Relaxed surfaces of Cr3Te4 (I-43m)

Miller indices refer to the conventional cell with roughly a = 11.1 Å. A slab's termination, or an adsorbate's site, needn't be the most stable one. Unless it was free, the lattice is the bulk crystal's, which may come from another functional.

A (100) slab with O added as an adsorbate (24 Cr, 1 O and 32 Te atoms, net moment 78 μB), relaxed in RPBE with the first 28 atoms held:
57
Lattice="11.427 0 0 0 11.427 0 0 0 23.1563" pbc="T T F"
Te 1.379 1.379 5.53
Te 10.048 10.048 5.53
Te 7.151 1.283 6.006
Te 4.152 4.152 6.037
Te 10.144 4.276 6.006
Te 1.283 7.151 6.006
Te 7.275 7.275 6.037
Te 4.276 10.144 6.006
Cr 10.028 1.399 6.208
Cr 1.399 10.028 6.208
Cr 4.143 1.445 6.266
Cr 1.445 4.143 6.266
Cr 9.982 7.284 6.266
Cr 7.284 9.982 6.266
Cr 7.227 1.424 8.77
Cr 10.003 4.2 8.77
Cr 4.261 4.261 8.781
Cr 1.424 7.227 8.77
Cr 7.166 7.166 8.781
Cr 4.2 10.003 8.77
Te 9.941 1.486 8.867
Te 1.486 9.941 8.867
Te 4.441 1.428 9.002
Te 1.428 4.441 9.002
Te 9.999 6.986 9.002
Te 6.986 9.999 9.002
Te 7.137 4.29 9.06
Te 4.29 7.137 9.06
Te 4.285 4.292 11.604
Te 9.992 4.441 11.65
Te 7.125 7.138 11.593
Te 4.418 10.003 11.589
Te 6.967 1.429 11.653
Te 1.415 6.985 11.652
Te 1.466 1.484 11.801
Te 9.919 9.943 11.78
Cr 7.189 10.004 11.843
Cr 4.18 1.388 11.87
Cr 1.421 4.197 11.891
Cr 7.161 4.259 11.874
Cr 4.248 7.214 11.861
Cr 9.992 7.229 11.883
Cr 7.277 1.442 14.394
Cr 9.969 4.137 14.381
Cr 1.414 7.278 14.39
Cr 9.978 10.026 14.432
Cr 1.381 1.407 14.46
Te 4.27 1.196 14.636
Te 7.26 4.146 14.619
Te 10.122 7.152 14.647
Te 4.126 7.359 14.613
Te 7.195 10.141 14.581
Te 1.276 4.283 14.66
Te 10.043 1.379 15.118
Te 1.354 10.052 15.174
Cr 4.074 9.973 15.297
O 4.429 9.968 16.833

A (100) slab with CO added as an adsorbate (1 C, 24 Cr, 1 O and 32 Te atoms, net moment 80 μB), relaxed in RPBE with the first 28 atoms held:
58
Lattice="11.427 0 0 0 11.427 0 0 0 23.1563" pbc="T T F"
Te 1.379 1.379 5.53
Te 10.048 10.048 5.53
Te 7.151 1.283 6.006
Te 4.152 4.152 6.037
Te 10.144 4.276 6.006
Te 1.283 7.151 6.006
Te 7.275 7.275 6.037
Te 4.276 10.144 6.006
Cr 10.028 1.399 6.208
Cr 1.399 10.028 6.208
Cr 4.143 1.445 6.266
Cr 1.445 4.143 6.266
Cr 9.982 7.284 6.266
Cr 7.284 9.982 6.266
Cr 7.227 1.424 8.77
Cr 10.003 4.2 8.77
Cr 4.261 4.261 8.781
Cr 1.424 7.227 8.77
Cr 7.166 7.166 8.781
Cr 4.2 10.003 8.77
Te 9.941 1.486 8.867
Te 1.486 9.941 8.867
Te 4.441 1.428 9.002
Te 1.428 4.441 9.002
Te 9.999 6.986 9.002
Te 6.986 9.999 9.002
Te 7.137 4.29 9.06
Te 4.29 7.137 9.06
Te 6.992 1.43 11.648
Te 4.299 4.287 11.595
Te 10.006 4.438 11.648
Te 7.143 7.133 11.591
Te 1.437 6.983 11.65
Te 4.437 9.994 11.743
Te 1.494 1.487 11.776
Te 9.946 9.937 11.762
Cr 4.207 1.43 11.863
Cr 1.431 4.198 11.887
Cr 7.178 4.261 11.874
Cr 4.27 7.152 11.857
Cr 10.008 7.222 11.882
Cr 7.231 10.002 11.866
Cr 1.41 1.406 14.433
Cr 7.316 1.464 14.387
Cr 9.99 4.122 14.381
Cr 1.439 7.264 14.384
Cr 10.05 10.007 14.414
Cr 4.215 9.955 14.523
Te 4.294 1.281 14.629
Te 7.286 4.162 14.621
Te 10.144 7.142 14.648
Te 4.156 7.229 14.607
Te 7.212 10.16 14.628
Te 1.29 4.27 14.656
Te 1.398 10.043 15.049
Te 10.071 1.358 15.117
C 4.388 9.885 16.519
O 4.507 9.843 17.662

A (100) slab (24 Cr and 32 Te atoms, net moment 80 μB), relaxed in RPBE with the first 28 atoms held:
56
Lattice="11.427 0 0 0 11.427 0 0 0 23.1563" pbc="T T F"
Te 1.379 1.379 5.53
Te 10.048 10.048 5.53
Te 7.151 1.283 6.006
Te 4.152 4.152 6.037
Te 10.144 4.276 6.006
Te 1.283 7.151 6.006
Te 7.275 7.275 6.037
Te 4.276 10.144 6.006
Cr 10.028 1.399 6.208
Cr 1.399 10.028 6.208
Cr 4.143 1.445 6.266
Cr 1.445 4.143 6.266
Cr 9.982 7.284 6.266
Cr 7.284 9.982 6.266
Cr 7.227 1.424 8.77
Cr 10.003 4.2 8.77
Cr 4.261 4.261 8.781
Cr 1.424 7.227 8.77
Cr 7.166 7.166 8.781
Cr 4.2 10.003 8.77
Te 9.941 1.486 8.867
Te 1.486 9.941 8.867
Te 4.441 1.428 9.002
Te 1.428 4.441 9.002
Te 9.999 6.986 9.002
Te 6.986 9.999 9.002
Te 7.137 4.29 9.06
Te 4.29 7.137 9.06
Te 4.288 4.29 11.594
Te 7.135 7.137 11.594
Te 6.984 1.43 11.653
Te 9.996 4.441 11.654
Te 1.426 6.987 11.654
Te 4.438 10 11.651
Te 1.485 1.487 11.793
Te 9.938 9.941 11.792
Cr 4.199 1.425 11.889
Cr 1.423 4.201 11.889
Cr 7.164 4.262 11.876
Cr 4.258 7.167 11.876
Cr 10 7.227 11.888
Cr 7.223 10.004 11.887
Cr 7.278 1.448 14.392
Cr 9.978 4.146 14.392
Cr 1.443 7.284 14.391
Cr 4.142 9.984 14.389
Cr 1.395 1.401 14.451
Cr 10.023 10.031 14.451
Te 7.271 4.155 14.62
Te 4.15 7.278 14.62
Te 4.274 1.285 14.654
Te 1.28 4.278 14.654
Te 10.142 7.152 14.653
Te 7.145 10.146 14.652
Te 10.043 1.382 15.125
Te 1.374 10.049 15.122
